Relaxed structures: Fm-3m Pt(111) on P21212 Pd7Se4(010)

12 cells of Pt(111) on 2 of Pd7Se4(010), with [10-1] along [001]; the film is strained by −3.4% and −4.5% in the plane and +5.3% along its normal. The learned potential PET-MAD placed the film on the substrate, for up to three pairs of terminations. DFT then relaxed up to 6 Å on each side of the interface, with the rest of the substrate held and the rest of the film rigid, and the same atoms of each slab alone.

The interface (Pd42Pt72Se24), relaxed in r2SCAN+rVV10:
138
Lattice="5.3149 0 0 0 13.9756 0 0 0 43.2" pbc="T T F"
Se 1.073 2.273 7.51
Se 1.073 9.261 7.51
Pd 2.677 4.08 7.857
Pd 2.677 11.068 7.857
Se 4.343 5.826 8.114
Se 4.343 12.814 8.114
Pd 2.657 0.608 8.249
Pd 2.657 7.596 8.249
Pd 4.564 2.535 9.071
Pd 4.564 9.523 9.071
Pd 0.734 4.812 9.568
Pd 0.734 11.8 9.568
Se 2.693 3.479 10.376
Se 1.721 6.947 10.429
Pd 4.362 6.966 10.439
Se 2.693 10.467 10.376
Se 1.721 13.935 10.429
Pd 4.362 13.954 10.439
Pd 0.82 2.156 11.283
Pd 0.82 9.143 11.283
Pd 4.452 4.384 11.772
Pd 4.452 11.372 11.772
Se 4.338 1.223 12.674
Pd 2.692 6.382 12.735
Se 4.338 8.21 12.674
Pd 2.692 13.37 12.735
Pd 2.623 2.888 13.229
Pd 2.623 9.876 13.229
Se 0.977 4.716 13.29
Se 0.977 11.704 13.29
Pd 0.861 0.884 14.191
Pd 0.861 7.872 14.191
Pd 4.523 5.668 14.704
Pd 4.523 12.655 14.704
Se 2.655 0 15.557
Pd 0.939 3.494 15.557
Se 3.565 3.494 15.557
Se 2.655 6.988 15.557
Pd 0.939 10.482 15.557
Se 3.565 10.482 15.557
Pd 4.523 1.32 16.41
Pd 4.523 8.308 16.41
Pd 0.849 6.13 16.913
Pd 0.876 13.106 16.974
Se 1.044 2.21 17.781
Pd 2.638 4.111 17.799
Pd 2.639 11.069 17.756
Se 0.89 9.325 17.904
Pd 2.771 0.589 18.442
Se 4.272 5.864 18.405
Pd 2.584 7.62 18.47
Se 4.304 12.682 18.488
Pd 4.5 2.73 19.198
Pd 4.243 9.607 19.371
Pd 0.877 5.052 19.648
Pd 0.943 11.653 19.669
Se 2.605 3.489 20.528
Se 1.642 7.08 20.937
Pd 4.137 7.178 20.984
Se 2.651 10.568 21.009
Pd 4.192 12.52 21.128
Se 1.096 13.762 21.155
Pd 3.289 1.103 21.256
Pd 0.649 2.177 21.413
Pd 0.54 9.309 21.418
Pd 4.51 4.462 21.554
Pt 2.197 6.28 23.318
Pt 3.623 8.56 23.546
Pt 2.28 10.882 23.486
Pt 4.929 10.907 23.521
Pt 0.913 13.249 23.543
Pt 4.869 6.25 23.594
Pt 3.558 13.232 23.623
Pt 2.184 1.615 23.732
Pt 4.822 1.594 23.726
Pt 0.852 3.942 23.686
Pt 3.478 3.943 23.822
Pt 0.952 8.567 23.811
Pt 0.885 6.182 25.984
Pt 3.523 6.177 26.006
Pt 0.915 10.827 25.993
Pt 3.566 10.834 25.996
Pt 4.897 13.146 26.032
Pt 2.229 13.154 26.031
Pt 0.875 1.512 26.121
Pt 3.534 1.503 26.123
Pt 2.189 3.85 26.143
Pt 2.248 8.505 26.111
Pt 4.879 8.504 26.119
Pt 4.858 3.852 26.163
Pt 2.207 6.148 28.439
Pt 2.218 10.803 28.446
Pt 2.208 1.476 28.508
Pt 4.865 1.474 28.508
Pt 0.874 3.822 28.521
Pt 3.531 3.818 28.527
Pt 4.864 6.151 28.464
Pt 0.884 8.475 28.509
Pt 3.542 8.477 28.501
Pt 4.875 10.802 28.453
Pt 0.884 13.118 28.465
Pt 3.543 13.121 28.468
Pt 0.871 1.369 30.903
Pt 3.528 1.369 30.903
Pt 2.2 3.698 30.903
Pt 4.857 3.698 30.903
Pt 0.871 6.028 30.903
Pt 3.528 6.028 30.903
Pt 2.2 8.357 30.903
Pt 4.857 8.357 30.903
Pt 0.871 10.686 30.903
Pt 3.528 10.686 30.903
Pt 2.2 13.015 30.903
Pt 4.857 13.015 30.903
Pt 2.199 0.596 33.283
Pt 4.857 0.596 33.283
Pt 0.871 2.925 33.283
Pt 3.528 2.925 33.283
Pt 2.199 5.254 33.283
Pt 4.857 5.254 33.283
Pt 0.871 7.583 33.283
Pt 3.528 7.583 33.283
Pt 2.199 9.913 33.283
Pt 4.857 9.913 33.283
Pt 0.871 12.242 33.283
Pt 3.528 12.242 33.283
Pt 2.197 2.158 35.712
Pt 4.854 2.158 35.712
Pt 0.868 4.487 35.712
Pt 3.526 4.487 35.712
Pt 2.197 6.816 35.712
Pt 4.854 6.816 35.712
Pt 0.868 9.146 35.712
Pt 3.526 9.146 35.712
Pt 2.197 11.475 35.712
Pt 4.854 11.475 35.712
Pt 0.868 13.804 35.712
Pt 3.526 13.804 35.712

The strained slab of Fm-3m Pt(111) alone (Pt72), relaxed in r2SCAN+rVV10:
72
Lattice="5.3149 0 0 0 13.9756 0 0 0 25.6" pbc="T T F"
Pt 2.21 1.866 6.798
Pt 4.868 1.866 6.798
Pt 0.881 4.195 6.797
Pt 3.539 4.195 6.798
Pt 2.21 6.524 6.798
Pt 4.868 6.524 6.798
Pt 0.881 8.854 6.797
Pt 3.539 8.854 6.797
Pt 2.21 11.183 6.798
Pt 4.868 11.183 6.797
Pt 0.881 13.512 6.798
Pt 3.539 13.512 6.798
Pt 0.88 1.56 9.22
Pt 3.538 1.56 9.22
Pt 2.209 3.89 9.22
Pt 4.866 3.89 9.22
Pt 0.88 6.219 9.22
Pt 3.538 6.219 9.22
Pt 2.209 8.548 9.22
Pt 4.867 8.548 9.22
Pt 0.88 10.877 9.22
Pt 3.538 10.878 9.22
Pt 2.209 13.207 9.22
Pt 4.867 13.207 9.22
Pt 2.209 1.476 11.618
Pt 4.866 1.476 11.618
Pt 0.88 3.806 11.618
Pt 3.537 3.806 11.618
Pt 2.209 6.135 11.618
Pt 4.866 6.135 11.618
Pt 0.88 8.464 11.618
Pt 3.537 8.464 11.618
Pt 2.209 10.793 11.618
Pt 4.866 10.793 11.618
Pt 0.88 13.123 11.618
Pt 3.537 13.123 11.618
Pt 0.88 1.344 14.023
Pt 3.538 1.344 14.023
Pt 2.209 3.674 14.023
Pt 4.866 3.674 14.023
Pt 0.88 6.003 14.023
Pt 3.538 6.003 14.023
Pt 2.209 8.332 14.023
Pt 4.866 8.332 14.023
Pt 0.88 10.661 14.023
Pt 3.538 10.661 14.023
Pt 2.209 12.991 14.023
Pt 4.866 12.991 14.023
Pt 2.209 0.571 16.402
Pt 4.866 0.571 16.402
Pt 0.88 2.9 16.402
Pt 3.537 2.9 16.402
Pt 2.209 5.229 16.402
Pt 4.866 5.229 16.402
Pt 0.88 7.559 16.402
Pt 3.537 7.559 16.402
Pt 2.209 9.888 16.402
Pt 4.866 9.888 16.402
Pt 0.88 12.217 16.402
Pt 3.537 12.217 16.402
Pt 2.206 2.133 18.832
Pt 4.864 2.133 18.832
Pt 0.877 4.462 18.832
Pt 3.535 4.462 18.832
Pt 2.206 6.792 18.832
Pt 4.864 6.792 18.832
Pt 0.877 9.121 18.832
Pt 3.535 9.121 18.832
Pt 2.206 11.45 18.832
Pt 4.864 11.45 18.832
Pt 0.877 13.78 18.832
Pt 3.535 13.78 18.832

The interface (Pd42Pt72Se24), relaxed in r2SCAN+rVV10:
138
Lattice="5.3149 0 0 0 13.9756 0 0 0 43.2" pbc="T T F"
Pd 0.593 1.115 7.483
Pd 0.593 8.103 7.483
Pd 4.529 5.773 7.933
Pd 4.529 12.761 7.933
Se 2.558 0.121 8.304
Se 2.558 7.109 8.304
Se 3.452 3.689 8.558
Se 3.452 10.677 8.558
Pd 0.759 3.623 8.755
Pd 0.759 10.611 8.755
Pd 4.24 1.47 9.507
Pd 4.24 8.457 9.507
Pd 0.932 6.243 9.91
Pd 0.932 13.231 9.91
Se 0.94 2.231 10.851
Pd 2.66 4.105 10.899
Se 0.94 9.219 10.851
Pd 2.66 11.093 10.899
Se 4.385 5.811 11.444
Se 4.385 12.799 11.444
Pd 2.666 0.619 11.504
Pd 2.666 7.606 11.504
Pd 4.464 2.591 12.392
Pd 4.464 9.578 12.392
Pd 0.792 4.814 12.873
Pd 0.792 11.802 12.873
Se 1.75 0 13.726
Pd 4.376 0 13.726
Se 2.66 3.494 13.726
Se 1.75 6.988 13.726
Pd 4.376 6.988 13.726
Se 2.66 10.482 13.726
Pd 0.792 2.174 14.579
Pd 0.792 9.162 14.579
Pd 4.454 4.378 15.092
Pd 4.454 11.366 15.092
Se 4.338 1.223 15.993
Se 4.338 8.21 15.993
Pd 2.692 6.382 16.054
Pd 2.692 13.37 16.054
Pd 2.623 2.888 16.548
Pd 2.623 9.876 16.548
Se 0.977 4.716 16.609
Se 0.977 11.704 16.609
Pd 0.859 0.884 17.507
Pd 0.875 7.851 17.488
Pd 4.502 5.612 18.02
Pd 4.517 12.644 18.008
Se 3.611 10.44 18.849
Pd 0.915 3.438 18.899
Se 2.67 6.981 18.868
Pd 0.977 10.466 18.852
Se 2.642 13.958 18.866
Se 3.515 3.44 18.952
Pd 4.532 1.259 19.728
Pd 4.624 8.278 19.676
Pd 0.882 5.967 20.178
Pd 0.888 12.956 20.188
Se 1.011 9.204 21.199
Pd 2.692 10.94 21.174
Se 0.823 2.221 21.267
Pd 2.489 4.013 21.321
Pd 2.754 7.522 21.44
Pd 2.566 0.578 21.546
Se 4.356 12.589 21.645
Se 4.342 5.705 21.678
Pt 5.245 2.096 23.606
Pt 3.765 9.059 23.608
Pt 1.096 9.085 23.677
Pt 5.118 11.389 23.676
Pt 2.587 2.084 23.809
Pt 1.239 4.413 23.789
Pt 3.892 4.395 23.771
Pt 5.154 6.756 23.789
Pt 2.447 11.38 23.799
Pt 1.224 13.732 23.815
Pt 3.877 13.731 23.843
Pt 2.467 6.749 23.954
Pt 3.803 2.953 26.138
Pt 5.075 9.951 26.062
Pt 2.461 0.616 26.219
Pt 5.12 0.629 26.152
Pt 1.137 2.942 26.169
Pt 5.115 5.27 26.197
Pt 1.087 7.619 26.177
Pt 3.764 7.626 26.221
Pt 2.425 9.926 26.165
Pt 1.104 12.257 26.188
Pt 3.763 12.26 26.229
Pt 2.456 5.272 26.26
Pt 5.065 8.518 28.54
Pt 1.08 1.524 28.562
Pt 3.742 1.521 28.562
Pt 2.416 3.846 28.591
Pt 5.07 3.847 28.569
Pt 1.079 6.183 28.587
Pt 3.741 6.184 28.604
Pt 2.404 8.52 28.576
Pt 1.074 10.84 28.554
Pt 3.737 10.836 28.565
Pt 2.405 13.167 28.604
Pt 5.065 13.169 28.578
Pt 1.092 0.093 30.956
Pt 3.75 0.093 30.956
Pt 2.421 2.422 30.956
Pt 5.078 2.422 30.956
Pt 1.092 4.752 30.956
Pt 3.75 4.752 30.956
Pt 2.421 7.081 30.956
Pt 5.078 7.081 30.956
Pt 1.092 9.41 30.956
Pt 3.75 9.41 30.956
Pt 2.421 11.739 30.956
Pt 5.078 11.739 30.956
Pt 2.421 0.866 33.336
Pt 5.078 0.866 33.336
Pt 1.092 3.196 33.336
Pt 3.749 3.196 33.336
Pt 2.421 5.525 33.336
Pt 5.078 5.525 33.336
Pt 1.092 7.854 33.336
Pt 3.749 7.854 33.336
Pt 2.421 10.183 33.336
Pt 5.078 10.183 33.336
Pt 1.092 12.513 33.336
Pt 3.749 12.513 33.336
Pt 1.089 1.633 35.765
Pt 3.747 1.633 35.765
Pt 2.418 3.963 35.765
Pt 5.075 3.963 35.765
Pt 1.089 6.292 35.765
Pt 3.747 6.292 35.765
Pt 2.418 8.621 35.765
Pt 5.075 8.621 35.765
Pt 1.089 10.95 35.765
Pt 3.747 10.95 35.765
Pt 2.418 13.28 35.765
Pt 5.075 13.28 35.765
